Relaxed surfaces of Tl2Cu2SnSe4 (Ibam)

Miller indices refer to the conventional cell with roughly a = 5.7 Å, b = 11.8 Å, c = 13.4 Å. A slab's termination, or an adsorbate's site, needn't be the most stable one. Unless it was free, the lattice is the bulk crystal's, which may come from another functional.

A (112) slab (12 Cu, 24 Se, 6 Sn and 12 Tl atoms), relaxed in r2SCAN+rVV10:
54
Lattice="9.5649 0 0 3.7474 11.6275 0 0 0 27.2089" pbc="T T F"
Se 2.979 0.128 7.245
Se 2.101 3.906 7.938
Tl 5.114 2.116 8.114
Cu 2.072 1.765 8.759
Se 7.574 4.771 8.984
Se 10.323 7.651 9.027
Tl 4.213 5.966 9.194
Cu 7.961 7.149 9.403
Sn 10.053 5.142 9.453
Sn 7.036 10.83 9.546
Se 6.177 8.478 10.002
Tl 12.587 9.832 10.085
Se 9.459 11.229 10.251
Cu 9.348 8.791 10.836
Se 1.538 0.624 10.862
Tl 7.988 2.126 10.895
Cu 2.341 2.862 11.016
Se 4.646 3.449 11.163
Se 10.171 4.347 11.9
Tl 7.006 5.744 12.039
Se 3.596 7.094 12.243
Cu 2.861 4.83 12.616
Cu 9.551 10.703 12.593
Se 8.981 8.219 13.123
Tl 5.737 9.499 13.115
Se 12.087 10.81 13.127
Sn 4.914 2.645 13.571
Sn 11.47 8.399 13.638
Se 4.298 0.234 14.081
Tl 1.082 1.545 14.094
Se 7.404 2.825 14.086
Cu 6.833 0.341 14.616
Cu 3.959 6.214 14.593
Se 3.223 3.95 14.966
Tl 9.379 5.3 15.17
Se 6.213 6.697 15.309
Se 11.738 7.595 16.046
Cu 4.478 8.182 16.193
Tl 8.396 8.918 16.314
Se 5.281 10.42 16.347
Cu 7.037 2.253 16.373
Se 10.672 11.442 16.958
Tl 3.798 1.212 17.124
Se 10.207 2.566 17.207
Sn 9.348 0.214 17.663
Cu 8.423 3.895 17.806
Sn 6.331 5.902 17.756
Tl 2.607 5.078 18.014
Se 6.061 3.393 18.182
Se 8.81 6.273 18.225
Cu 4.747 9.279 18.45
Tl 11.27 8.928 19.095
Se 4.719 7.138 19.271
Se 3.841 10.916 19.964

A (101) slab (12 Cu, 24 Se, 6 Sn and 12 Tl atoms), relaxed in r2SCAN+rVV10 with the first 22 atoms held:
54
Lattice="9.5649 0 0 -2.2378 9.2994 0 0 0 30.5157" pbc="T T F"
Se 1.251 0.971 12.218
Se 4.928 5.61 12.173
Se 5.295 1.408 13.279
Se -0.62 6.068 13.325
Cu 2.995 1.613 14.003
Tl 8.575 2.618 13.99
Cu 6.46 6.01 14.003
Tl 2.666 7.273 14.016
Sn -1.174 8.461 14.003
Se 2.257 3.801 14.728
Se 5.935 8.44 14.682
Se 6.429 4.428 15.834
Se 0.541 9.066 15.788
Tl 6.026 0.951 16.525
Cu 2.041 1.955 16.512
Sn 3.972 4.406 16.512
Tl 0.132 5.594 16.499
Cu 5.904 6.857 16.512
Se -0.259 2.16 17.237
Se 3.418 6.799 17.191
Se 3.785 2.597 18.297
Se 7.435 7.258 18.343
Se 0.732 9.111 7.18
Se 0.916 4.829 8.267
Sn 0.331 7.238 8.79
Tl 0.898 1.413 8.858
Tl 4.059 5.921 8.868
Cu 3.907 0.532 9.258
Se 7.417 7.074 9.465
Se 3.906 2.813 9.582
Cu -1.094 4.848 9.646
Se 2.071 7.854 10.65
Se 7.935 2.917 10.791
Tl 1.592 4.376 11.392
Tl 5.305 8.966 11.449
Sn 5.514 3.219 11.498
Cu 7.307 6.051 11.583
Cu 3.565 0.518 11.771
Cu 1.471 3.05 18.744
Cu 5.056 6.816 18.933
Sn 9.087 0.349 19.017
Tl 7.058 3.901 19.066
Tl 1.206 8.492 19.124
Se 6.666 0.651 19.724
Se 0.728 5.013 19.866
Se 1.131 0.755 20.933
Cu 3.893 8.02 20.87
Se 4.946 5.794 21.051
Cu 1.13 3.036 21.257
Tl -1.26 6.947 21.647
Tl 4.138 2.156 21.658
Sn 2.467 5.629 21.725
Se 1.882 8.039 22.249
Se 2.067 3.756 23.335

A (101) slab (16 Cu, 32 Se, 8 Sn and 16 Tl atoms), relaxed in r2SCAN+rVV10 with the first 22 atoms held:
72
Lattice="9.5649 0 0 -2.2378 9.2994 0 0 0 35.5341" pbc="T T F"
Se 2.257 3.801 14.728
Se 5.935 8.44 14.682
Se 6.429 4.428 15.834
Se 0.541 9.066 15.788
Tl 6.026 0.951 16.525
Cu 2.041 1.955 16.512
Sn 3.972 4.406 16.512
Tl 0.132 5.594 16.499
Cu 5.904 6.857 16.512
Se -0.259 2.16 17.237
Se 3.418 6.799 17.191
Se 3.785 2.597 18.297
Se 7.435 7.258 18.343
Sn 9.119 0.351 19.022
Cu 1.485 2.802 19.022
Tl 7.066 3.807 19.009
Cu 4.95 7.2 19.022
Tl 1.156 8.463 19.035
Se 6.663 0.33 19.7
Se 0.748 4.991 19.746
Se 1.269 0.956 20.806
Se 4.919 5.617 20.852
Se 0.768 9.08 7.177
Se 0.931 4.792 8.261
Tl 0.916 1.365 8.836
Tl 4.097 5.892 8.845
Sn 0.368 7.206 8.785
Cu 3.928 0.507 9.268
Se 7.455 7.048 9.465
Se 3.921 2.788 9.582
Cu -1.076 4.821 9.645
Se 2.117 7.825 10.633
Se 7.95 2.885 10.778
Tl 1.615 4.337 11.376
Tl 5.341 8.951 11.444
Sn 5.531 3.185 11.496
Cu 7.336 6.036 11.593
Cu 3.6 0.469 11.795
Se 4.967 5.597 12.118
Se 1.289 0.924 12.175
Se 5.304 1.381 13.289
Se -0.602 6.05 13.324
Tl 8.613 2.622 13.951
Cu 6.421 6.026 14.028
Tl 2.657 7.22 13.955
Sn -1.171 8.449 14.006
Cu 3.012 1.617 14.058
Cu 0.515 3.14 21.476
Sn 2.46 5.608 21.528
Cu 4.433 8.031 21.506
Tl 4.479 2.136 21.583
Tl -1.369 6.837 21.579
Se 7.787 3.376 22.245
Se 1.891 8.007 22.21
Se 2.237 3.833 23.359
Se 5.887 8.46 23.416
Cu -0.073 4.288 23.739
Cu 3.518 8.021 23.941
Sn 7.56 1.572 24.038
Tl 5.512 5.106 24.09
Tl 1.911 0.42 24.158
Se 5.141 1.872 24.756
Se -0.828 6.232 24.901
Cu 2.365 9.236 25.889
Se -0.394 1.97 25.952
Se 3.398 7.009 26.069
Cu -0.402 4.25 26.266
Tl 2.611 3.393 26.698
Sn 0.921 6.851 26.749
Tl 6.756 8.165 26.689
Se 0.358 9.265 27.273
Se 0.521 4.977 28.357
